Relaxed point defects in NaNbO3 (R3c)

Each is one defect in a periodic cell, named by the atoms that it adds and removes. Nearby atoms may have rearranged, and its site needn't be the most stable one. Unless it was free, the lattice is the bulk crystal's, which may come from another functional.

F in place of one O atom (FNa12Nb12O35, charge +1), loosely relaxed in r2SCAN:
60
Lattice="5.4876 -6.3366 -4.5897 -2.7438 7.9207 -4.5897 5.4876 6.3366 4.5897" pbc="T T T"
Nb 2.779 4.821 -6.662
O 5.913 1.625 -5.76
O 3.922 3.569 -5.786
O 1.172 4.303 -5.765
O 3.899 -0.438 -5.726
Na 2.743 1.579 -5.352
Na 0.056 6.308 -5.38
Na 5.506 6.354 -5.348
Nb 2.739 -1.588 -4.382
Nb 0.008 3.171 -4.395
Nb 5.476 3.171 -4.399
Nb 2.744 7.926 -4.389
F 4.995 -4.737 -3.488
O 7.014 -2.79 -3.483
O -0.42 4.8 -3.482
O 5.058 4.8 -3.47
O 1.57 6.76 -3.458
O 7.06 6.774 -3.47
O 4.347 -2.05 -3.436
O 2.314 0.013 -3.433
O 4.286 2.02 -3.449
O 1.585 2.717 -3.429
O 7.063 2.715 -3.44
O -1.16 7.499 -3.441
O 4.331 7.519 -3.425
Na 5.474 0.04 -3.105
Na -0.047 9.496 -3.077
Na 5.514 9.505 -3.073
Na 2.739 4.746 -3.039
Na 8.229 4.727 -3.047
Nb 2.719 10.993 -2.161
Nb 2.747 1.583 -2.082
Nb 8.229 1.591 -2.091
Nb -0.003 6.339 -2.092
Nb 5.485 6.338 -2.097
O 3.938 0.397 -1.171
O 3.176 3.191 -1.151
O 8.654 3.204 -1.167
O 1.191 5.179 -1.157
O 6.68 5.187 -1.153
O 5.913 7.952 -1.165
O 3.918 9.907 -1.178
O 5.963 -1.546 -1.134
O 9.435 0.429 -1.146
O 1.139 1.178 -1.1
O 6.634 1.16 -1.128
O 3.899 5.889 -1.13
O 1.156 10.678 -1.133
Na -0.001 3.187 -0.809
Na 5.49 3.194 -0.818
Na 2.741 7.899 -0.742
Nb 2.809 14.067 0.032
Nb 2.736 4.749 0.207
O 4.993 1.631 1.125
O 7.038 3.564 1.12
O 4.293 8.358 1.136
O 4.33 4.327 1.17
O 2.309 6.349 1.16
Na 5.479 6.355 1.417
O 5.98 4.763 3.4
